Relaxed structures: In3Pt on amorphous Al2O3

The learned potential PET-MAD made the oxide and the electrode by melting and quenching. DFT then relaxed the atoms toward forces of 0.1 eV/Å.

A periodic stack of oxide and electrode (Al58In39O87Pt13), relaxed in r2SCAN:
197
Lattice="10.5 0 0 0 10.5 0 0 0 28.5708" pbc="T T T"
O 8.931 2.45 0.17
Al 1.58 3.101 0.335
O 0.807 6.775 0.272
O 9.034 5.868 0.428
O 8.813 8.381 0.366
O 6.402 6.737 0.482
Al 8.457 10.194 0.49
O 4.369 10.277 0.48
O 3.385 2.635 0.572
Al 4.696 1.414 0.728
O 0.216 4.083 1.026
O 1.807 9.501 1.048
Al 5.103 5.766 1.177
O 1.059 1.576 1.346
Al 7.432 7.839 1.332
O 3.477 6.376 1.436
O 6.97 9.472 1.532
Al 10.443 5.728 1.645
Al 9.155 2.403 1.94
O 8.602 0.695 1.995
O 5.873 1.513 2.031
O 7.838 3.562 2.469
O 5.753 5.105 2.632
Al 6.945 0.185 2.796
O 1.119 6.375 2.83
Al 2.089 9.593 2.759
O 7.393 7.126 2.947
Al 1.09 1.419 3.13
Al 7.645 5.266 3.143
Al 2.812 6.568 3.052
Al 6.449 2.712 3.187
O 9.412 5.62 3.244
O 10.272 2.607 3.317
O 2.799 0.617 3.368
O 0.497 10.18 3.42
O 2.825 8.247 3.687
O 3.275 5.304 4.133
O 6.11 9.557 4.096
O 7.248 1.409 4.156
O 5.121 3.174 4.19
Al 0.164 6.283 4.335
Al 6.596 7.848 4.328
Al 5.079 4.998 4.394
O 7.076 4.859 4.785
Al 0.132 3.233 4.949
O 5.302 6.778 4.859
O 1.51 2.119 4.953
Al 2.72 0.891 5.146
O 0.481 7.85 5.134
Al 0.185 9.618 5.057
O 0.815 4.876 5.259
Al 2.552 8.348 5.53
O 7.639 7.901 5.742
O 1.832 9.962 5.75
Al 5.414 10.188 5.662
O 4.341 1.147 5.819
Al 7.947 1.432 5.796
O 9.102 2.912 5.764
O 9.276 10.397 5.763
Al 5.075 2.804 5.917
Al 2.631 5.045 5.909
O 4.291 8.898 6.119
Al 7.821 4.108 6.196
O 4.33 4.387 6.199
O 2.921 6.799 6.342
O 6.731 2.725 6.517
Al 4.683 7.172 6.497
O 6.891 0.061 6.562
Al 8.169 9.348 6.665
O 8.305 5.359 7.279
Al 7.578 6.934 7.352
O 5.864 6.871 7.698
O 8.451 8.325 8.026
In 10.264 1.961 8.838
In 2.084 4.183 8.906
In 9.372 4.789 9.388
In 1.574 9.918 9.413
In 5.802 6.199 10.053
In 9.283 8.694 10.066
Pt 2.062 1.891 10.519
In 4.637 3.09 10.626
Pt 3.422 5.571 10.984
In 1.254 7.099 10.989
Pt 8.221 6.337 11.219
In 6.944 1.291 11.453
In 6.734 8.847 11.512
In 10.226 0.955 11.678
In 4.013 8.27 11.667
Pt 1.749 9.554 12.289
In 1.918 3.803 12.437
In 3.712 0.826 12.538
In 9.628 4.516 12.651
In 6.619 4.427 12.762
In 9.598 7.759 13.249
In 4.247 6.027 13.614
Pt 6.802 7.159 13.688
In 8.662 2.111 13.927
Pt 5.851 1.892 13.97
Pt 10.23 10.246 14.046
In 7.432 9.848 14.218
In 2.219 8.621 14.713
In 0.698 5.846 14.918
In 1.148 2.073 15.036
In 3.853 3.479 15.02
In 4.217 0.543 15.757
In 7.929 5.903 15.754
Pt 9.719 3.793 15.907
In 5.454 7.992 15.877
Pt 3.165 6.414 16.133
In 7.024 3.017 16.237
Pt 1.621 10.409 16.597
In 9.414 10.369 16.577
Pt 6.626 10.389 16.756
In 1.625 4.455 17.381
Pt 3.131 2.173 17.703
In 4.729 4.506 17.655
In 1.44 7.911 17.656
In 9.534 6.494 18.134
Pt 8.238 1.591 18.256
In 0.411 1.88 18.271
In 7.318 8.539 18.502
In 4.496 7.221 18.824
In 5.602 1.641 18.858
In 3.16 10.16 18.901
In 8.486 4.035 19.037
O 5.932 1.545 21.159
O 2.373 5.975 21.159
O 9.957 7.343 21.233
O 5.197 4.382 21.633
O 8.099 4.476 21.577
Al 0.956 6.726 21.835
O 6.948 7.08 21.86
Al 3.704 5.356 22.05
Al 6.804 0.351 22.141
Al 6.677 5.351 22.052
Al 8.614 7.945 22.128
O 7.85 9.509 22.062
Al 5.812 2.785 22.415
Al 9.339 4.431 22.73
O 0.347 5.25 22.845
Al 5.775 8.112 22.785
O 4.316 6.959 22.864
O 5.33 9.872 22.874
O 1.506 7.76 23.219
O 7.217 1.71 23.279
O 3.015 4.443 23.473
O 4.649 2.188 23.638
O 6.468 4.871 23.748
O 9.156 7.549 23.863
Al 4.496 0.397 24.045
O 9.303 3.452 24.071
Al 1.402 4.827 24.215
Al 2.99 7.207 24.166
O 6.492 7.746 24.349
O 2.833 0.853 24.54
Al 3.122 2.808 24.462
Al 8.274 2.214 24.618
Al 0.282 7.652 24.707
Al 5.952 6.104 24.828
O 1.435 3.218 24.918
O 1.572 6.338 25.124
O 3.344 8.757 25.099
Al 8.076 7.682 25.331
O 0.508 9.422 25.263
O 4.314 6.403 25.415
Al 2.147 10.039 25.499
O 5.418 0.442 25.583
O 9.607 1.379 25.558
O 8.075 9.453 25.792
Al 5.456 2.139 26.05
O 7.157 2.481 25.952
O 4.019 3.141 26.013
Al 0.21 2.758 26.117
O 7.131 6.276 26.18
Al 9.647 10.212 26.169
O 9.677 7.417 26.306
Al 4.311 7.866 26.369
Al 6.566 9.979 26.604
O 10.014 4.187 26.738
O 5.675 8.603 27.009
O 2.235 10.25 27.233
O 1.121 2.082 27.492
Al 6.682 5.603 27.709
O 3.204 7.691 27.733
O 7.362 0.485 27.835
Al 7.387 2.341 27.803
Al 3.941 3.661 27.75
O 5.496 2.273 27.873
O 9.978 10.346 27.921
O 7.472 4.129 27.974
O 2.406 4.585 28.025
Al 9.797 7.212 28.038
O 5 5.021 28.126
Al 9.268 4.188 28.275
Al 1.041 0.494 28.45
Al 2.429 6.278 28.475
Al 3.116 9.326 28.462

A periodic stack of oxide and electrode (Al58In39O87Pt13), relaxed in r2SCAN:
197
Lattice="10.5 0 0 0 10.5 0 0 0 27.8119" pbc="T T T"
O 10.071 0.91 0.02
O 2.497 1.655 0.292
O 7.288 2.407 0.297
O 6.98 7.474 0.555
O 2.324 9.684 0.735
Al 8.412 1.128 0.842
Al 2.303 7.859 0.773
O 4.247 7.92 1.001
Al 0.448 9.853 0.968
O 5.261 3.576 1.104
O 0.442 3.075 1.237
Al 7.09 4.09 1.161
Al 1.558 4.563 1.316
O 2.374 6.259 1.572
Al 2.553 0.683 1.723
O 0.626 8.165 1.678
O 0.004 5.279 2.022
O 6.774 5.501 2.334
Al 7.32 7.16 2.307
O 8.79 0.551 2.413
O 0.974 0.38 2.468
Al 4.29 3.232 2.541
O 8.114 3.536 2.488
Al 9.849 3.688 2.475
O 2.776 4.133 2.705
Al 0.09 6.877 2.73
Al 4.603 8.125 2.711
O 3.819 1.468 2.786
O 8.884 7.261 3.147
O 6.307 8.399 3.109
Al 2.773 5.839 3.225
Al 10.106 0.864 3.496
O 3.753 9.364 3.648
O 4.24 6.668 3.674
O 10.185 2.631 3.868
O 5.309 3.668 3.931
Al 7.162 4.455 3.903
O 1.328 6.481 3.995
Al 4.293 0.496 4.183
O 9.099 5.041 4.59
O 6.026 0.377 4.658
Al 6.514 9.146 4.777
O 6.864 6.061 4.885
Al 8.57 6.75 4.929
O 10.007 0.044 5.072
O 7.587 3.112 5.126
Al 9.354 3.443 5.244
Al 5.199 6.51 5.252
O 7.982 8.519 5.425
Al 4.444 3.68 5.534
Al 3.478 8.904 5.527
O 2.901 2.822 5.554
O 5.172 8.27 5.634
O 3.478 0.173 5.751
Al 6.724 1.714 5.799
Al 1.18 6.58 5.804
O 10.062 7.354 5.821
Al 9.579 9.046 6.048
O 4.391 5.281 6.082
O 2.326 7.847 6.112
O 5.178 2.301 6.444
O 1.182 4.978 6.424
O 10.323 2.592 6.487
Al 1.522 3.317 6.631
O 7.917 0.993 6.738
Al 9.626 0.953 6.678
Al 3.572 1.537 6.918
O 9.949 9.94 7.517
O 2.268 2.264 7.862
In 4.79 10.058 9.341
In 6.303 4.304 9.538
In 1.403 8.001 9.492
In 9.319 10.437 9.752
In 9.65 3.562 9.851
In 2.677 1.78 10.004
In 2.889 5.592 10.036
In 6.219 7.309 10.075
Pt 0.276 5.904 10.906
Pt 4.228 3.544 11.118
Pt 3.811 8.086 11.093
Pt 7.112 9.691 11.097
Pt 0.371 1.538 11.317
In 6.057 1.589 11.336
In 8.216 5.548 11.68
In 9.297 8.082 11.85
In 1.922 9.89 11.81
In 1.58 3.852 12.255
In 4.704 5.824 12.519
Pt 6.613 3.769 12.784
In 8.842 0.265 12.895
In 1.702 7.097 12.911
In 9.249 3.101 12.95
Pt 6.782 7.429 13.148
In 5.116 9.595 13.102
In 4.176 2.988 13.849
Pt 0.299 9.194 13.967
In 1.707 1.157 14.266
Pt 2.694 5.167 14.457
In 6.927 1.889 14.784
In 7.237 5.127 15.074
In 8.702 7.864 15.062
Pt 4.354 0.693 15.219
Pt 9.637 1.488 15.25
In 0.157 4.136 15.229
In 4.691 7.018 15.227
In 2.654 9.032 15.604
In 1.223 6.62 16.383
In 10.469 9.831 16.725
In 3.276 3.935 16.795
In 6.073 9.75 16.819
Pt 9.214 5.748 16.87
Pt 6.781 7.215 16.899
In 0.989 2.067 17.286
In 5.636 2.454 17.331
In 8.243 1.221 17.614
In 3.342 0.592 17.771
In 4.373 6.477 18.214
In 6.942 4.936 18.448
In 9.002 7.977 18.412
In 9.579 3.707 18.59
In 1.766 8.024 19.157
Al 3.5 0.528 20.514
O 4.837 1.817 20.701
O 8.077 8.378 20.693
O 7.728 0.842 20.869
O 2.325 9.756 20.889
O 10.197 3.384 21.03
O 10.151 0.628 21.208
O 2.439 2.001 21.211
O 4.79 4.475 21.232
Al 9.073 2.043 21.274
Al 8.799 9.855 21.386
O 4.95 9.975 21.402
Al 6.07 0.877 21.48
Al 3.902 3.045 21.58
Al 1.224 3.134 21.846
Al 7.578 7.15 21.803
Al 0.928 10.084 21.802
O 5.756 7.196 21.882
O 10.273 8.794 22.141
O 2.37 4.401 22.244
O 7.486 5.319 22.152
Al 5.677 5.457 22.226
Al 4.847 8.606 22.453
O 8.545 2.56 22.969
O 6.272 1.421 23.128
O 8.372 10.092 23.126
Al 8.384 4.307 23.338
O 4.123 2.909 23.443
O 8.16 7.466 23.437
O 1.306 10.47 23.537
O 0.831 2.719 23.588
Al 3.408 4.508 23.64
O 3.42 8.553 23.572
Al 9.446 8.7 23.734
O 4.965 5.406 23.908
Al 7.9 1.094 23.979
O 5.791 8.937 23.954
O 9.798 4.924 24.222
Al 1.926 9.041 24.363
Al 0.621 1.257 24.521
Al 5.264 1.98 24.497
Al 0.725 4.063 24.724
O 0.453 8.129 24.676
Al 7.108 8.097 24.718
O 7.482 4.417 24.911
O 2.292 4.921 24.977
Al 4.372 9.408 24.981
O 4.213 0.69 25.091
O 9.499 0.838 25.081
O 6.792 1.116 25.448
Al 5.828 5.069 25.478
O 8.481 8.904 25.457
O 1.603 1.547 25.925
O 5.269 3.352 25.927
O 6.701 6.767 25.864
O 2.755 9.466 25.872
Al 8.977 4.631 25.973
O 10.375 3.538 26.25
Al 0.273 7.6 26.354
O 5.437 8.985 26.444
O 9.516 6.374 26.534
Al 9.21 10.232 26.494
Al 3.081 0.693 26.597
Al 2.788 5.533 26.613
O 4.522 6.001 26.683
Al 6.255 0.052 26.754
O 1.853 7.049 26.974
Al 7.914 6.627 27.169
O 10.374 9.065 27.225
Al 0.926 2.438 27.427
Al 5.326 7.484 27.425
O 4.91 0.93 27.521
Al 5.582 2.55 27.491
O 2.139 4.225 27.53
O 7.78 4.894 27.503
O 7.766 10.327 27.611

A periodic stack of oxide and electrode (Al58In39O87Pt13), relaxed in r2SCAN:
197
Lattice="10.5 0 0 0 10.5 0 0 0 28.3259" pbc="T T T"
O 8.343 7.888 0.088
O 0.655 0.168 0.28
O 6.118 10.052 0.343
O 8.324 1.424 0.491
O 5.756 6.918 0.451
Al 6.495 5.346 0.553
Al 9.461 6.648 0.714
Al 6.673 8.375 0.719
Al 9.838 0.904 1.171
Al 2.152 0.861 1.282
O 5.024 4.466 1.344
Al 3.468 5.458 1.304
O 8.053 5.752 1.521
Al 1.997 8.182 1.474
Al 7.133 0.398 1.741
O 0.481 7.113 1.69
O 3.14 2.191 2.008
O 6.039 1.659 2.22
O 3.233 7.062 2.217
O 2.316 9.792 2.229
Al 4.819 2.844 2.3
O 2.175 4.647 2.305
O 0.624 1.53 2.353
O 6.937 9.061 2.389
O 8.902 0.256 2.569
Al 1.048 5.86 2.944
Al 8.262 5.428 3.198
O 10.011 5.081 3.277
Al 2.402 3.032 3.436
Al 10.159 0.739 3.701
O 4.138 3.575 3.821
O 7.827 3.875 3.893
Al 6.854 8.367 4.001
Al 2.332 10.153 3.979
O 8.074 6.939 4.111
Al 3.588 7.177 4.054
O 5.444 7.301 4.197
O 1.702 6.756 4.308
O 2.671 1.327 4.431
Al 9.894 3.808 4.526
O 0.617 9.945 4.489
O 3.347 8.892 4.645
O 1.22 3.736 4.696
O 9.767 2.037 4.773
Al 4.357 4.192 5.439
O 3.845 5.912 5.408
O 6.902 9.569 5.359
O 5.386 1.765 5.62
Al 7.415 3.704 5.625
Al 8.627 6.564 5.8
Al 3.693 1.518 5.919
O 5.985 4.709 5.95
O 8.951 4.782 5.868
Al 5.498 6.561 5.887
Al 1.237 6.784 6.038
O 10.062 7.526 5.994
Al 0.209 9.214 6.14
Al 6.662 0.729 6.185
O 7.846 2.134 6.423
O 3.237 3.206 6.431
Al 1.524 3.746 6.522
O 7.134 7.105 6.529
Al 3.416 9.001 6.465
Al 9.603 1.65 6.563
O 1.757 8.38 6.68
O 4.832 8.021 6.842
O 9.739 10.455 6.768
O 3.368 0.146 6.884
O 1.333 5.395 7.02
O 0.339 2.679 7.231
Al 6.497 8.697 7.193
O 6.484 10.374 7.712
In 0.935 6.146 9.568
In 5.944 0.704 9.71
In 6.624 7.273 9.697
In 0.079 2.656 9.804
In 4.264 3.24 9.915
In 3.17 10.275 9.861
Pt 9.46 7.822 10.165
In 7.666 2.859 10.28
In 0.25 10.18 10.417
Pt 1.966 4.112 10.999
In 8.561 5.492 11.129
Pt 5.887 5 11.235
In 3.583 6.516 11.179
Pt 5.072 8.959 11.331
In 7.729 9.486 11.55
In 2.24 1.587 12.139
In 8.836 1.363 12.611
In 10.235 7.642 12.774
In 0.215 4.417 13.037
In 6.221 7.097 13.037
In 2.887 8.888 12.966
In 4.916 0.6 13.11
In 3.741 4.096 13.095
Pt 0.479 10.226 13.272
In 6.698 3.595 13.351
Pt 2.115 6.312 13.723
Pt 8.46 5.715 13.84
Pt 6.845 1.459 14.943
In 1.146 1.815 14.869
In 8.838 10.11 14.999
In 8.888 3.497 15.432
In 4.388 6.461 15.36
In 1.337 8.301 15.448
Pt 3.2 10.369 15.384
In 4.2 2.411 15.678
In 1.784 4.711 15.897
In 5.794 9.637 15.919
In 8.046 7.163 16.035
Pt 9.897 8.955 17.143
Pt 0.25 2.805 17.243
In 6.625 2.628 17.449
Pt 4.614 4.456 17.427
In 1.355 0.317 17.528
Pt 5.635 7.36 17.55
In 3.592 9.134 17.948
In 8.889 0.945 18.093
In 2.427 3.437 18.63
In 0.551 7.105 18.65
In 7.758 8.465 18.719
In 9.546 4.617 18.777
In 3.326 6.323 18.877
In 6.749 5.292 18.98
Al 8.484 9.258 21.133
O 10.199 8.357 21.238
O 9.532 0.228 21.269
O 3.125 6.233 21.301
O 6.749 5.495 21.383
Al 8.212 1.482 21.451
O 3.811 3.353 21.529
O 2.444 9.359 21.526
O 4.618 0.753 21.608
O 6.883 2.725 21.551
O 1.357 1.182 21.675
O 5.142 8.268 21.711
O 7.202 10.479 21.678
Al 0.587 9.877 21.756
Al 3.353 7.859 21.931
Al 2.933 0.521 22.037
Al 5.198 2.452 21.993
O 9.268 2.82 22.011
Al 7.857 4.242 22.243
Al 2.944 4.688 22.185
Al 6.413 7.02 22.165
Al 5.652 9.923 22.205
O 7.956 7.931 22.326
O 9.31 5.42 22.387
Al 9.568 7.161 22.354
Al 0.451 2.496 22.469
O 1.24 4.136 22.649
O 0.663 9.566 23.524
Al 0.096 5.153 23.611
O 0.288 6.92 23.651
O 3.056 7.587 23.657
O 2.937 0.678 23.806
O 5.224 2.364 23.789
O 3.605 4.893 23.843
O 5.881 6.823 23.865
O 5.384 9.963 23.927
O 7.436 4.379 23.952
O 0.397 1.921 24.151
Al 1.457 8.019 24.465
Al 1.364 0.314 24.589
Al 4.221 6.453 24.572
Al 4.474 0.952 24.686
Al 4.566 3.693 24.802
Al 6.807 5.654 24.9
O 10.396 4.55 25.273
Al 5.477 9.018 25.47
O 5.278 5.086 25.627
O 1.912 9.318 25.628
O 3.726 2.422 25.705
Al 0.158 2.715 25.749
O 8.167 6.272 25.924
O 1.816 6.615 25.854
O 4.355 7.659 25.967
O 7.039 8.765 26.066
O 4.705 10.455 26.182
O 1.13 1.081 26.268
O 9.091 2.909 26.589
Al 8.957 4.779 26.6
Al 8.469 8.021 26.581
O 10.028 8.763 26.567
Al 2.53 2.052 26.884
O 1.479 3.487 26.928
Al 1.29 5.276 26.948
Al 2.952 7.39 26.992
Al 0.934 9.645 27.1
O 6.046 2.054 27.377
Al 7.647 2.562 27.619
Al 5.096 0.675 27.723
O 7.483 4.372 27.752
O 10.162 5.589 27.756
O 2.748 5.851 28.039
O 3.272 1.038 28.139
O 2.147 8.524 28.091

A periodic stack of oxide and electrode (Al58In39O87Pt13), relaxed in r2SCAN:
197
Lattice="10.5 0 0 0 10.5 0 0 0 27.7225" pbc="T T T"
Al 4.172 1.937 0.109
O 8.745 5.573 0.196
O 8.074 0.217 0.33
O 7.753 2.886 0.315
Al 4.666 5.059 0.627
Al 7.465 6.902 0.734
O 5.111 3.308 0.805
O 5.709 6.401 0.874
O 2.935 5.206 1.037
O 3.53 8.37 1.08
O 4.318 0.695 1.355
O 0.5 6.259 1.433
Al 1.919 7.505 1.351
Al 0.513 1.977 1.493
Al 2.754 10.092 1.473
O 6.851 8.476 1.642
Al 6.66 3.033 1.757
Al 8.272 0.503 2.01
O 1.295 3.419 1.993
Al 5.132 7.924 1.95
O 1.865 1.026 2.15
O 1.328 9.028 2.168
O 8.264 6.627 2.338
O 6.752 1.361 2.508
O 9.559 1.686 2.475
Al 1.886 5.023 2.581
O 9.084 9.604 2.629
O 6.611 4.33 2.85
Al 9.877 6.19 2.851
Al 5.159 0.614 3.006
O 2.47 6.747 2.983
Al 8.02 8.265 3.026
O 4.86 9.379 3.075
Al 2.437 2.409 3.239
O 3.064 4.083 3.601
O 5.372 7.001 3.61
Al 0.214 9.128 3.586
O 3.982 1.65 3.85
O 0.387 5.112 3.795
O 9.772 7.635 3.944
Al 6.408 5.541 4.104
Al 10.022 1.539 4.171
O 1.159 2.104 4.471
Al 2.894 7.275 4.589
Al 5.581 8.764 4.606
O 7.371 8.496 4.677
O 10.233 10.39 4.747
O 5.767 0.208 4.984
O 8.63 2.026 5.134
O 7.81 5.923 5.091
O 1.559 8.47 5.055
Al 3.657 4.431 5.232
O 5.377 4.76 5.409
Al 0.759 5.146 5.527
Al 8.764 7.308 5.515
O 4.054 8.375 5.517
Al 4.298 1.56 5.634
O 2.506 5.783 5.561
Al 7.071 1.188 5.828
O 3.187 2.987 6.115
Al 1.596 2.1 6.236
O 2.898 0.569 6.251
O 5.793 2.301 6.323
O 10.33 6.397 6.27
Al 2.749 9.339 6.301
O 0.476 3.661 6.401
Al 9.557 10.387 6.439
O 9.535 8.64 6.603
Al 9.422 2.8 6.671
Al 0.626 7.888 6.677
Al 6.362 3.974 6.811
O 0.049 1.32 6.948
O 7.971 0.309 6.996
O 8.016 3.571 7.191
O 1.866 8.619 7.599
In 5.829 5.225 9.092
In 8.195 0.134 9.54
In 2.667 4.894 9.688
In 6.587 7.993 10.1
In 2.584 1.819 10.15
In 9.655 8.117 10.281
In 8.464 5.276 10.433
In 5.22 0.202 10.453
In 2.274 8.111 10.808
Pt 4.462 6.506 10.978
Pt 0.615 6.012 11.054
In 0.394 0.219 11.294
In 7.221 2.244 11.262
In 0.475 3.47 11.767
Pt 3.037 10.324 12.104
In 5.939 4.704 12.342
In 7.641 9.705 12.508
Pt 7.103 7.112 12.841
Pt 8.572 3.978 12.944
In 2.748 5.659 12.932
In 4.705 8.381 12.941
In 9.662 6.473 13.233
In 5.238 1.121 13.379
In 2.42 2.22 13.39
In 9.434 1.37 13.637
In 1.573 9.465 14.346
Pt 4.534 3.645 14.361
Pt 7.26 0.188 15.015
Pt 3.312 7.54 15.062
In 7.057 2.986 15.195
In 10.189 4.044 15.184
In 5.652 6.014 15.2
In 8.403 8.213 15.347
Pt 0.973 1.5 15.547
Pt 0.459 7.002 15.485
In 2.506 4.971 15.919
In 5.192 9.222 16.021
In 3.621 2.212 16.519
In 9.212 0.674 16.809
Pt 6.789 7.212 17.323
Pt 8.644 3.327 17.396
In 9.256 6.041 17.356
In 1.756 10.304 17.448
In 2.058 7.547 17.604
Pt 4.195 5.927 17.821
In 0.699 2.912 17.992
In 6.481 4.641 18.302
In 7.793 9.31 18.572
In 4.369 0.368 18.82
In 7.042 1.697 18.873
In 4.93 8.06 19.209
In 2.764 4.495 19.41
O 10.174 6.067 19.685
O 7.598 4.975 20.271
Al 9.325 4.804 20.584
O 2.862 0.57 20.948
O 10.492 0.595 20.85
Al 0.087 7.273 20.898
O 7.833 2.152 21.328
O 10.292 3.445 21.347
O 1.489 8.368 21.254
Al 1.367 10.17 21.266
O 9.236 8.197 21.438
Al 9.525 1.792 21.577
O 4.841 2.715 21.728
Al 7.258 5.693 21.818
O 1.088 6.016 21.937
Al 3.376 1.807 22.005
O 6.5 7.28 22.09
Al 6.532 2.81 22.231
Al 1.062 4.259 22.318
O 8.97 5.568 22.329
O 2.569 3.346 22.519
Al 4.26 4.247 22.65
O 6.176 4.554 22.58
Al 2.247 7.237 22.599
Al 7.952 8.353 22.567
O 3.748 5.969 22.769
O 3.72 8.409 22.862
Al 5.033 7.209 23.106
O 7.271 9.815 23.116
O 1.541 10.363 23.109
O 9.455 1.222 23.373
O 3.929 0.972 23.567
Al 3.181 9.881 23.625
O 6.572 1.96 23.847
O 0.362 4.555 23.921
Al 9.971 6.24 23.857
Al 7.817 0.674 23.963
O 8.493 7.445 24.011
O 1.097 7.44 24.123
Al 0.4 0.639 24.195
O 4.596 3.722 24.413
Al 4.957 1.982 24.616
O 5.728 6.707 24.665
O 1.024 2.049 25.137
Al 5.259 5.118 25.341
O 3.077 9.213 25.267
Al 0.168 3.627 25.367
Al 7.683 6.732 25.426
O 9.459 5.957 25.616
Al 1.391 8.477 25.6
O 0.586 10.107 25.628
O 8.031 0.402 25.706
O 9.091 3.08 25.961
O 6.902 5.058 26.024
O 4.638 1.286 26.215
Al 4.074 9.977 26.533
Al 1.387 1.076 26.64
O 4.068 4.967 26.637
O 0.879 4.622 26.712
O 5.622 9.379 26.75
Al 8.164 4.247 26.927
O 7.772 7.835 26.868
Al 7.304 9.603 26.882
Al 8.695 1.565 26.998
O 1.129 7.516 27.099
Al 10.408 6.113 27.245
O 2.574 2.547 27.336
Al 2.481 4.306 27.279
O 2.556 10.453 27.418
O 10.46 1.499 27.63

A periodic stack of oxide and electrode (Al58In39O87Pt13), relaxed in r2SCAN:
197
Lattice="10.5 0 0 0 10.5 0 0 0 27.158" pbc="T T T"
O 8.033 8.106 0.112
Al 10.394 3.051 0.467
O 2.419 5.645 0.591
O 7.408 5.386 0.722
Al 0.771 6.069 0.761
O 1.677 2.896 1.108
O 4.817 1.387 1.263
O 9.591 1.628 1.293
O 4.609 4.302 1.276
O 7.014 2.875 1.365
O 10.368 4.654 1.399
O 2.9 9.277 1.427
O 7.197 10.403 1.488
Al 10.439 0.075 1.639
Al 5.42 10.068 1.575
Al 7.914 1.453 1.818
Al 7.776 8.692 1.807
Al 5.372 2.876 2.041
Al 3.317 5.258 2.022
O 0.778 7.356 2.029
O 6.004 8.322 2.051
O 1.341 0.734 2.402
O 9.468 9.293 2.438
Al 7.461 5.586 2.47
Al 2.314 8.047 2.53
O 8.28 7.148 2.7
O 3.589 6.882 2.772
Al 2.912 0.051 2.939
Al 1.837 2.567 2.851
Al 10.053 4.402 3.124
Al 9.908 7.585 3.244
O 4.673 10.185 3.247
O 8.33 4.259 3.272
Al 5.235 7.345 3.312
O 2.607 4.339 3.376
O 5.972 5.741 3.409
O 7.942 1.533 3.54
O 3.111 1.683 3.711
O 5.806 3.101 3.734
O 0.333 2.966 3.757
O 10.287 5.887 3.908
O 2.092 9.196 3.897
Al 7.591 3.102 4.417
Al 5.349 4.471 4.812
O 5.314 8.185 4.87
Al 5.345 9.973 4.905
O 10.155 0.276 5.007
Al 8.394 0.653 5.004
O 10.366 8.023 4.954
Al 2.799 4.815 5.189
Al 0.842 9.451 5.186
Al 0.081 2.035 5.298
O 4.271 5.836 5.354
O 6.95 10.355 5.391
Al 3.249 1.856 5.477
O 8.843 2.35 5.632
O 3.936 3.468 5.632
O 6.914 4.287 5.635
Al 0.022 6.311 5.6
O 4.053 0.285 5.945
O 1.618 2.023 6.034
O 1.5 5.545 5.988
Al 4.964 7.171 6.314
O 9.225 5.929 6.688
O 1.589 9.497 6.749
Al 7.604 5.337 6.875
O 6.343 6.504 7.18
Al 3.272 9.715 7.25
O 4.076 8.206 7.339
In 0.301 9.17 8.581
In 7.83 9.448 8.611
In 7.944 3.505 8.884
In 3.793 4.388 8.902
In 10.152 6.234 9.014
In 6.197 1.218 9.261
In 9.789 1.358 9.436
In 6.434 7.12 9.41
In 3.329 0.187 9.819
In 3.649 7.248 10.336
Pt 1.809 5.337 10.497
In 1.667 2.52 10.61
Pt 8.171 5.43 10.753
Pt 4.429 2.541 10.88
Pt 8.135 0.084 11.239
In 5.633 4.92 11.508
In 8.789 7.966 11.548
In 0.595 9.996 11.498
In 5.771 9.463 11.635
In 7.417 2.638 11.852
In 10.27 4.338 11.903
Pt 3.091 9.155 12.181
In 1.226 7.162 12.515
Pt 10.093 1.742 12.551
In 3.086 4.248 12.763
In 4.034 1.102 13.073
In 7.782 5.782 13.579
Pt 7.155 8.394 13.821
In 4.565 7.662 13.857
In 8.608 0.086 13.994
Pt 5.211 5.154 14.249
Pt 0.009 5.451 14.354
In 1.319 2.443 14.575
In 8.957 3.15 14.695
In 2.165 9.662 14.823
In 5.867 2.801 15.187
In 9.529 7.841 15.206
In 2.657 5.693 15.541
Pt 3.598 1.396 15.677
In 5.798 9.93 15.782
Pt 7.776 1.212 16.289
Pt 3.831 8.136 16.447
In 10.086 10.362 16.836
In 10.394 5.443 17.038
In 5.352 5.937 16.951
Pt 1.494 1.671 17.403
In 3.411 3.566 17.613
In 1.298 7.987 17.572
In 9.558 2.785 17.674
In 3.271 10.241 18.137
In 5.686 1.381 18.174
In 6.904 4.005 18.453
Al 1.401 2.248 19.806
O 2.566 3.605 19.831
O 10.458 3.057 20.467
O 4.095 8.325 20.476
O 7.441 4.75 20.57
O 9.712 7.807 20.826
O 7.141 9.835 20.796
Al 8.965 3.94 20.904
Al 2.801 4.896 20.936
O 1.936 6.502 21.053
O 6.643 7.386 21.066
Al 5.579 8.881 21.116
O 1.081 0.95 21.157
O 8.367 2.252 21.224
Al 8.164 8.357 21.266
O 4.49 5.216 21.402
Al 6.199 5.694 21.366
Al 7.516 0.818 21.73
Al 0.261 6.779 21.711
Al 10.054 1.663 21.77
Al 3.15 7.704 21.781
O 10.008 5.135 21.884
O 9.091 0.201 22.431
O 3.407 1.317 22.43
Al 2.079 0.263 22.489
O 2.104 8.947 22.479
O 2.302 4.401 22.621
O 5.207 9.454 22.675
O 6.495 1.37 23.032
Al 0.608 4.254 23.016
O 6.605 5.623 23.148
O 8.161 8.278 23.054
O 0.004 2.628 23.202
Al 4.761 1.731 23.341
Al 3.842 4.994 23.342
O 3.74 6.857 23.262
O 4.977 3.52 23.53
O 0.515 7.057 23.541
Al 7.113 7.157 23.89
Al 8.874 9.752 23.924
Al 6.542 4.117 24.13
Al 1.378 8.633 24.121
O 1.237 10.485 24.115
O 7.986 3.138 24.181
Al 5.667 9.696 24.299
O 10.44 4.682 24.607
Al 7.522 1.425 24.734
O 5.764 7.935 24.737
O 7.336 10.125 24.723
O 4.767 0.679 24.811
Al 9.7 2.983 24.873
Al 9.969 6.338 24.89
O 10.021 8.832 24.927
O 9.337 1.062 25.018
O 3.682 5.311 25.105
Al 4.138 7.083 25.115
O 8.151 6.52 25.188
O 2.778 8.365 25.472
Al 0.519 0.558 25.665
O 6.23 4.474 25.838
O 0.725 2.405 26.018
O 6.686 1.947 26.199
O 3.944 2.85 26.336
O 2.279 0.534 26.511
Al 5.041 1.312 26.514
O 9.046 3.468 26.545
O 10.495 6.874 26.546
Al 4.522 4.72 26.569
Al 9.641 8.47 26.622
O 5.116 6.567 26.7
Al 6.948 6.658 26.715
Al 2.374 2.272 26.779
Al 3.159 9.543 26.825
Al 7.355 3.654 26.968
O 4.878 9.942 26.978
O 10.495 9.94 27.131
